Relaxed surfaces of Pd4Sb (R-3m)

Miller indices refer to the conventional cell with roughly a = 5.7 Å, c = 34.7 Å. A slab's termination, or an adsorbate's site, needn't be the most stable one. Unless it was free, the lattice is the bulk crystal's, which may come from another functional.

A (0001) slab with H added as an adsorbate (1 H, 16 Pd and 4 Sb atoms), relaxed in r2SCAN with the first 12 atoms held:
21
Lattice="5.6502 0 0 -2.8251 4.8932 0 0 0 23.5215" pbc="T T F"
Sb 0 0 5.914
Pd 2.825 0.006 5.941
Pd 1.418 2.444 5.941
Pd 4.232 2.444 5.941
Pd 0 1.615 8.216
Sb 2.825 1.631 8.247
Pd -1.427 4.086 8.216
Pd 1.427 4.086 8.216
Pd 0 0 10.511
Pd 2.825 0 10.511
Pd -1.413 2.447 10.511
Pd 1.413 2.447 10.511
Pd 1.41 0.815 12.812
Pd 4.24 0.815 12.812
Sb 0 3.263 12.751
Pd 2.825 3.266 12.813
Sb 0 0.002 15.053
Pd -1.403 2.453 15.143
Pd 1.403 2.453 15.143
Pd 0 4.884 15.142
H 0 3.263 16.002

A (0001) slab with H added as an adsorbate (1 H, 16 Pd and 4 Sb atoms), relaxed in r2SCAN with the first 12 atoms held:
21
Lattice="5.6502 0 0 -2.8251 4.8932 0 0 0 23.5215" pbc="T T F"
Sb 0 0 5.914
Pd 2.825 0.006 5.941
Pd 1.418 2.444 5.941
Pd 4.232 2.444 5.941
Pd 0 1.615 8.216
Sb 2.825 1.631 8.247
Pd -1.427 4.086 8.216
Pd 1.427 4.086 8.216
Pd 0 0 10.511
Pd 2.825 0 10.511
Pd -1.413 2.447 10.511
Pd 1.413 2.447 10.511
Pd 1.399 0.808 12.808
Pd 4.251 0.808 12.808
Sb 0 3.262 12.772
Pd 2.825 3.278 12.808
Sb 0 0 15.097
Pd -1.385 2.462 15.146
Pd 1.385 2.462 15.146
Pd 0 4.862 15.146
H 2.825 1.631 15.779

A (0001) slab with S added as an adsorbate (16 Pd, 1 S and 4 Sb atoms), relaxed in r2SCAN with the first 12 atoms held:
21
Lattice="5.6502 0 0 -2.8251 4.8932 0 0 0 23.5215" pbc="T T F"
Sb 0 0 5.914
Pd 2.825 0.006 5.941
Pd 1.418 2.444 5.941
Pd 4.232 2.444 5.941
Pd 0 1.615 8.216
Sb 2.825 1.631 8.247
Pd -1.427 4.086 8.216
Pd 1.427 4.086 8.216
Pd 0 0 10.511
Pd 2.825 0 10.511
Pd -1.413 2.447 10.511
Pd 1.413 2.447 10.511
Sb 0 3.262 12.738
Pd 1.421 0.821 12.823
Pd 4.228 0.821 12.823
Pd 2.825 3.252 12.823
Sb 5.649 0.001 15.01
Pd 2.824 0.01 15.202
Pd 1.418 2.444 15.201
Pd 4.229 2.443 15.202
S -0.001 3.263 16.856

A (0001) slab with S added as an adsorbate (16 Pd, 1 S and 4 Sb atoms), relaxed in r2SCAN with the first 12 atoms held:
21
Lattice="5.6502 0 0 -2.8251 4.8932 0 0 0 23.5215" pbc="T T F"
Sb 0 0 5.914
Pd 2.825 0.006 5.941
Pd 1.418 2.444 5.941
Pd 4.232 2.444 5.941
Pd 0 1.615 8.216
Sb 2.825 1.631 8.247
Pd -1.427 4.086 8.216
Pd 1.427 4.086 8.216
Pd 0 0 10.511
Pd 2.825 0 10.511
Pd -1.413 2.447 10.511
Pd 1.413 2.447 10.511
Sb 0 3.262 12.719
Pd 1.41 0.814 12.826
Pd 4.24 0.814 12.826
Pd 2.825 3.265 12.826
Sb 0 0 15.044
Pd -1.387 2.461 15.144
Pd 1.388 2.461 15.145
Pd 0 4.864 15.144
S 2.826 1.631 16.752

A (0001) slab (16 Pd and 4 Sb atoms), relaxed in r2SCAN with the first 12 atoms held:
20
Lattice="5.6502 0 0 -2.8251 4.8932 0 0 0 23.5215" pbc="T T F"
Sb 0 0 5.914
Pd 2.825 0.006 5.941
Pd 1.418 2.444 5.941
Pd 4.232 2.444 5.941
Pd 0 1.615 8.216
Sb 2.825 1.631 8.247
Pd -1.427 4.086 8.216
Pd 1.427 4.086 8.216
Pd 0 0 10.511
Pd 2.825 0 10.511
Pd -1.413 2.447 10.511
Pd 1.413 2.447 10.511
Pd 1.398 0.807 12.802
Pd 4.252 0.807 12.802
Sb 0 3.262 12.763
Pd 2.825 3.278 12.802
Sb 0 0 15.099
Pd -1.406 2.451 15.074
Pd 1.405 2.451 15.074
Pd 0 4.885 15.074

A (0001) slab (16 Pd and 4 Sb atoms), relaxed in HSE06+D4 with the first 12 atoms held:
20
Lattice="5.6502 0 0 -2.8251 4.8932 0 0 0 23.5215" pbc="T T F"
Sb 0 0 5.914
Pd 2.825 0.006 5.941
Pd 1.418 2.444 5.941
Pd 4.232 2.444 5.941
Pd 0 1.615 8.216
Sb 2.825 1.631 8.247
Pd -1.427 4.086 8.216
Pd 1.427 4.086 8.216
Pd 0 0 10.511
Pd 2.825 0 10.511
Pd -1.413 2.447 10.511
Pd 1.413 2.447 10.511
Sb 0 3.262 12.713
Pd 1.396 0.806 12.756
Pd 4.255 0.806 12.756
Pd 2.825 3.282 12.756
Sb 0 0 14.956
Pd -1.399 2.454 15.011
Pd 1.399 2.454 15.011
Pd 0 4.878 15.011

A (0001) slab with S added as an adsorbate (16 Pd, 1 S and 4 Sb atoms), relaxed in HSE06+D4 with the first 12 atoms held:
21
Lattice="5.6502 0 0 -2.8251 4.8932 0 0 0 23.5215" pbc="T T F"
Sb 0 0 5.914
Pd 2.825 0.006 5.941
Pd 1.418 2.444 5.941
Pd 4.232 2.444 5.941
Pd 0 1.615 8.216
Sb 2.825 1.631 8.247
Pd -1.427 4.086 8.216
Pd 1.427 4.086 8.216
Pd 0 0 10.511
Pd 2.825 0 10.511
Pd -1.413 2.447 10.511
Pd 1.413 2.447 10.511
Sb 0 3.262 12.658
Pd 1.405 0.811 12.777
Pd 4.245 0.811 12.777
Pd 2.825 3.271 12.777
Sb 0 0 14.927
Pd -1.383 2.463 15.054
Pd 1.384 2.463 15.055
Pd 0 4.859 15.054
S 2.826 1.631 16.613

A (0001) slab with S added as an adsorbate (16 Pd, 1 S and 4 Sb atoms), relaxed in HSE06+D4 with the first 12 atoms held:
21
Lattice="5.6502 0 0 -2.8251 4.8932 0 0 0 23.5215" pbc="T T F"
Sb 0 0 5.914
Pd 2.825 0.006 5.941
Pd 1.418 2.444 5.941
Pd 4.232 2.444 5.941
Pd 0 1.615 8.216
Sb 2.825 1.631 8.247
Pd -1.427 4.086 8.216
Pd 1.427 4.086 8.216
Pd 0 0 10.511
Pd 2.825 0 10.511
Pd -1.413 2.447 10.511
Pd 1.413 2.447 10.511
Sb 0 3.262 12.686
Pd 1.42 0.82 12.768
Pd 4.23 0.82 12.769
Pd 2.825 3.253 12.768
Sb 0 0 14.904
Pd -1.41 2.449 15.102
Pd 1.408 2.449 15.1
Pd -0.001 4.89 15.102
S 0 3.262 16.709
